Relaxed structures from a DFT study of Al(acac) adsorbed on Al/Co-terminated CoAl(110)

They can include metastable forms and reference structures, such as a clean host or a free molecule. Learned potentials proposed many of the starting structures, and made any amorphous part.

A slab (Al33C5Co32H7O2), relaxed in rev-vdW-DF2 with the first 32 atoms held:
79
Lattice="9.8332 0 0 -3.2777 9.2708 0 0 0 25" pbc="T T F"
Al 0 0 6
Co 2.458 0 6
Al 4.917 0 6
Co 7.375 0 6
Co -0.819 2.318 6
Al 1.639 2.318 6
Co 4.097 2.318 6
Al 6.555 2.318 6
Al -1.639 4.635 6
Co 0.819 4.635 6
Al 3.278 4.635 6
Co 5.736 4.635 6
Co -2.458 6.953 6
Al 0 6.953 6
Co 2.458 6.953 6
Al 4.917 6.953 6
Co 0.819 1.159 8.007
Al 3.278 1.159 8.007
Co 5.736 1.159 8.007
Al 8.194 1.159 8.007
Al 0 3.477 8.007
Co 2.458 3.477 8.007
Al 4.917 3.477 8.007
Co 7.375 3.477 8.007
Co -0.819 5.794 8.007
Al 1.639 5.794 8.007
Co 4.097 5.794 8.007
Al 6.555 5.794 8.007
Al -1.639 8.112 8.007
Co 0.819 8.112 8.007
Al 3.278 8.112 8.007
Co 5.736 8.112 8.007
Al 0.001 0.001 10.026
Co 2.452 0 9.999
Al 4.907 0.007 10.019
Co 7.377 0 9.993
Co -0.817 2.311 9.999
Al 1.639 2.317 10.027
Co 4.095 2.326 10.002
Al 6.555 2.317 10.008
Al -1.628 4.628 10.017
Co 0.828 4.635 10.002
Al 3.278 4.636 10.037
Co 5.731 4.636 9.996
Co 2.461 6.948 9.997
Co -2.457 6.955 9.991
Al 0.001 6.953 10.008
Al 4.916 6.952 10.024
Co 5.734 1.195 11.936
Co 7.376 3.441 11.932
Co -0.782 5.805 11.935
Co 0.788 8.101 11.934
Co 0.815 1.153 11.957
Co 2.457 3.474 11.959
Co 4.119 5.826 12.009
Al 6.615 5.755 12.049
Co 5.722 8.088 11.976
Al 3.281 1.153 12.138
Al -0.006 3.477 12.138
Al 3.225 8.151 12.059
Al 8.196 1.131 12.159
Al 4.916 3.51 12.172
Al 1.671 5.803 12.172
Al -1.665 8.104 12.16
Al 4.909 6.902 13.937
O 6.195 6.277 15.099
O 4.129 7.957 15.225
H -1.052 6.682 15.639
H 7.305 1.25 15.995
C 6.728 7.016 16.021
C 4.811 8.56 16.149
C -1.755 6.58 16.485
C 6.1 8.162 16.532
H -1.779 5.51 16.74
C 7.414 0.469 16.768
H 6.396 0.192 17.078
H -1.39 7.166 17.336
H 6.614 8.737 17.3
H 7.972 0.875 17.619

A slab (Al33C5Co32H7O2), relaxed in rev-vdW-DF2 with the first 32 atoms held:
79
Lattice="9.8332 0 0 -3.2777 9.2708 0 0 0 25" pbc="T T F"
Al 0 0 6
Co 2.458 0 6
Al 4.917 0 6
Co 7.375 0 6
Co -0.819 2.318 6
Al 1.639 2.318 6
Co 4.097 2.318 6
Al 6.555 2.318 6
Al -1.639 4.635 6
Co 0.819 4.635 6
Al 3.278 4.635 6
Co 5.736 4.635 6
Co -2.458 6.953 6
Al 0 6.953 6
Co 2.458 6.953 6
Al 4.917 6.953 6
Co 0.819 1.159 8.007
Al 3.278 1.159 8.007
Co 5.736 1.159 8.007
Al 8.194 1.159 8.007
Al 0 3.477 8.007
Co 2.458 3.477 8.007
Al 4.917 3.477 8.007
Co 7.375 3.477 8.007
Co -0.819 5.794 8.007
Al 1.639 5.794 8.007
Co 4.097 5.794 8.007
Al 6.555 5.794 8.007
Al -1.639 8.112 8.007
Co 0.819 8.112 8.007
Al 3.278 8.112 8.007
Co 5.736 8.112 8.007
Co 2.464 0 9.996
Al 4.917 0 10.035
Co 7.366 0 10.002
Al 9.823 0.007 10.018
Co -0.822 2.325 9.999
Al 1.639 2.318 10.008
Co 4.1 2.31 10.002
Al 6.556 2.319 10.028
Al -1.639 4.635 10.026
Co 0.818 4.635 9.992
Al 3.288 4.628 10.018
Co 5.743 4.636 9.999
Al 0.001 6.954 10.024
Co 2.456 6.958 9.996
Al 4.916 6.954 10.008
Co 7.374 6.951 9.992
Co 0.818 1.194 11.933
Co 2.461 3.44 11.935
Co 4.13 5.805 11.934
Co 5.7 8.102 11.935
Co 5.738 1.162 11.958
Co 7.38 3.483 11.957
Co -0.803 5.819 11.978
Co 0.799 8.083 12.007
Al 8.2 1.159 12.138
Al 4.914 3.482 12.138
Al 1.693 5.754 12.054
Al -1.696 8.151 12.052
Al 3.279 1.126 12.171
Al -0.001 3.505 12.16
Al 6.582 5.803 12.161
Al 3.246 8.102 12.171
Al 0.024 7.001 13.934
O -1.243 7.556 15.148
O 0.9 5.972 15.182
H 6.059 7.071 15.837
H 1.145 3.413 15.929
C 0.291 5.339 16.135
C -1.692 6.802 16.101
C -0.992 5.686 16.584
C 6.804 7.191 16.642
C 1.042 4.184 16.713
H 6.81 8.258 16.906
H 2.063 4.501 16.972
H -1.442 5.095 17.379
H 6.509 6.587 17.508
H 0.545 3.751 17.588

A slab (Al33C5Co32H7O2), relaxed in rev-vdW-DF2 with the first 32 atoms held:
79
Lattice="9.8332 0 0 -3.2777 9.2708 0 0 0 25" pbc="T T F"
Al 0 0 6
Co 2.458 0 6
Al 4.917 0 6
Co 7.375 0 6
Co -0.819 2.318 6
Al 1.639 2.318 6
Co 4.097 2.318 6
Al 6.555 2.318 6
Al -1.639 4.635 6
Co 0.819 4.635 6
Al 3.278 4.635 6
Co 5.736 4.635 6
Co -2.458 6.953 6
Al 0 6.953 6
Co 2.458 6.953 6
Al 4.917 6.953 6
Co 0.819 1.159 8.007
Al 3.278 1.159 8.007
Co 5.736 1.159 8.007
Al 8.194 1.159 8.007
Al 0 3.477 8.007
Co 2.458 3.477 8.007
Al 4.917 3.477 8.007
Co 7.375 3.477 8.007
Co -0.819 5.794 8.007
Al 1.639 5.794 8.007
Co 4.097 5.794 8.007
Al 6.555 5.794 8.007
Al -1.639 8.112 8.007
Co 0.819 8.112 8.007
Al 3.278 8.112 8.007
Co 5.736 8.112 8.007
Al -0.001 0 10.027
Co 2.455 0.008 10.002
Al 4.916 0.001 10.008
Co -0.811 2.318 10.002
Al 1.639 2.318 10.037
Co 4.092 2.318 9.997
Al 6.565 2.311 10.018
Al -1.639 4.635 10.008
Co 0.822 4.63 9.996
Al 3.277 4.634 10.024
Co 5.736 4.637 9.992
Al -0.01 6.961 10.018
Co 2.46 6.954 9.991
Al 4.917 6.954 10.025
Co 7.368 6.953 9.999
Co 4.099 9.264 9.999
Co 5.736 1.125 11.934
Co 7.41 3.487 11.936
Co -0.853 5.784 11.933
Co 0.817 8.15 11.935
Co 0.817 1.156 11.959
Co 2.481 3.508 12.01
Co 4.08 5.773 11.976
Co 5.732 8.106 11.957
Al 8.188 1.16 12.138
Al 4.972 3.44 12.056
Al 1.583 5.837 12.052
Al -1.636 8.107 12.138
Al 3.276 1.192 12.172
Al 0.032 3.487 12.172
Al 6.529 5.787 12.158
Al 3.279 8.085 12.159
Al 3.241 4.604 13.937
O 2.279 5.626 15.13
O 4.513 4.174 15.194
H 1.882 8.208 15.703
H 7.006 4.864 15.883
C 2.843 6.354 16.042
C 4.906 5.007 16.107
C 4.14 6.109 16.516
C 2.024 7.5 16.539
C 6.256 4.73 16.683
H 1.021 7.144 16.817
H 6.317 3.677 16.993
H 4.55 6.773 17.274
H 2.491 8.019 17.383
H 6.499 5.388 17.524

A slab (Al33C5Co32H7O2), relaxed in rev-vdW-DF2 with the first 32 atoms held:
79
Lattice="9.8332 0 0 -3.2777 9.2708 0 0 0 25" pbc="T T F"
Al 0 0 6
Co 2.458 0 6
Al 4.917 0 6
Co 7.375 0 6
Co -0.819 2.318 6
Al 1.639 2.318 6
Co 4.097 2.318 6
Al 6.555 2.318 6
Al -1.639 4.635 6
Co 0.819 4.635 6
Al 3.278 4.635 6
Co 5.736 4.635 6
Co -2.458 6.953 6
Al 0 6.953 6
Co 2.458 6.953 6
Al 4.917 6.953 6
Co 0.819 1.159 8.007
Al 3.278 1.159 8.007
Co 5.736 1.159 8.007
Al 8.194 1.159 8.007
Al 0 3.477 8.007
Co 2.458 3.477 8.007
Al 4.917 3.477 8.007
Co 7.375 3.477 8.007
Co -0.819 5.794 8.007
Al 1.639 5.794 8.007
Co 4.097 5.794 8.007
Al 6.555 5.794 8.007
Al -1.639 8.112 8.007
Co 0.819 8.112 8.007
Al 3.278 8.112 8.007
Co 5.736 8.112 8.007
Co 2.467 0 10.002
Al 4.917 0.001 10.037
Co 7.369 0 9.996
Co -0.819 2.32 9.991
Al 1.64 2.317 10.008
Co 4.1 2.313 9.997
Al 6.554 2.317 10.024
Al -1.638 4.636 10.025
Co 0.813 4.635 9.999
Al 3.268 4.643 10.019
Co 5.738 4.636 9.992
Co -2.456 6.946 9.999
Al 0 6.952 10.027
Co 2.456 6.961 10.002
Al 4.916 6.953 10.008
Al -3.267 9.264 10.018
Co 0.857 1.169 11.935
Co 2.426 3.465 11.934
Co 4.095 5.83 11.936
Co 5.737 8.077 11.932
Co 5.758 1.19 12.01
Co 7.36 3.453 11.976
Co -0.824 5.788 11.957
Co 0.818 8.109 11.959
Al 8.253 1.12 12.05
Al 4.864 3.516 12.058
Al 1.642 5.788 12.138
Al -1.645 8.113 12.138
Al 3.309 1.168 12.172
Al -0.026 3.469 12.16
Al 6.557 5.767 12.159
Al 3.277 8.146 12.172
Al 6.543 2.269 13.937
O 7.827 1.672 15.115
O 5.739 3.326 15.209
H 0.571 2.115 15.681
H 5.602 5.898 15.94
C 8.342 2.426 16.035
C 6.406 3.949 16.129
C -0.141 2.009 16.518
C 7.697 3.57 16.528
C 5.715 5.131 16.726
H -0.156 0.941 16.779
H 4.698 4.848 17.034
H 8.198 4.159 17.293
H 0.206 2.604 17.37
H 6.264 5.556 17.574

A slab (Al33C5Co32H7O2), relaxed in rev-vdW-DF2 with the first 32 atoms held:
79
Lattice="9.8332 0 0 -3.2777 9.2708 0 0 0 25" pbc="T T F"
Al 0 0 6
Co 2.458 0 6
Al 4.917 0 6
Co 7.375 0 6
Co -0.819 2.318 6
Al 1.639 2.318 6
Co 4.097 2.318 6
Al 6.555 2.318 6
Al -1.639 4.635 6
Co 0.819 4.635 6
Al 3.278 4.635 6
Co 5.736 4.635 6
Co -2.458 6.953 6
Al 0 6.953 6
Co 2.458 6.953 6
Al 4.917 6.953 6
Co 0.819 1.159 8.007
Al 3.278 1.159 8.007
Co 5.736 1.159 8.007
Al 8.194 1.159 8.007
Al 0 3.477 8.007
Co 2.458 3.477 8.007
Al 4.917 3.477 8.007
Co 7.375 3.477 8.007
Co -0.819 5.794 8.007
Al 1.639 5.794 8.007
Co 4.097 5.794 8.007
Al 6.555 5.794 8.007
Al -1.639 8.112 8.007
Co 0.819 8.112 8.007
Al 3.278 8.112 8.007
Co 5.736 8.112 8.007
Co 2.46 0.001 9.992
Al 4.917 0 10.027
Co 7.367 0 9.999
Al 9.823 0.007 10.018
Co -0.823 2.326 10.002
Al 1.638 2.318 10.008
Co 4.099 2.311 9.999
Al 6.555 2.317 10.027
Al -1.639 4.636 10.036
Co 0.814 4.636 9.996
Al 3.288 4.628 10.018
Co 5.744 4.635 10.002
Co -2.456 6.948 9.996
Al -0.001 6.952 10.024
Co 2.458 6.955 9.992
Al 4.917 6.953 10.008
Co 0.817 1.196 11.936
Co 2.459 3.442 11.933
Co 4.133 5.804 11.935
Co 5.703 8.101 11.933
Co 5.732 1.153 11.957
Co 7.373 3.474 11.958
Co -0.798 5.824 12.007
Co 0.802 8.088 11.98
Al 8.197 1.153 12.138
Al 4.91 3.477 12.138
Al 1.695 5.756 12.053
Al -1.694 8.152 12.053
Al 3.279 1.131 12.162
Al -0.001 3.509 12.172
Al 6.587 5.804 12.172
Al 3.251 8.104 12.161
Al -0.03 6.911 13.936
O 1.235 6.394 15.168
O -0.958 7.908 15.174
H 3.735 6.957 15.923
H 1.955 1.167 15.956
C 1.638 7.148 16.141
C -0.392 8.546 16.15
C 0.891 8.234 16.623
C 2.081 0.391 16.731
C 2.975 6.797 16.707
H 1.072 0.029 16.975
H 3.002 5.725 16.951
H 1.304 8.828 17.436
H 2.55 0.833 17.617
H 3.23 7.394 17.59
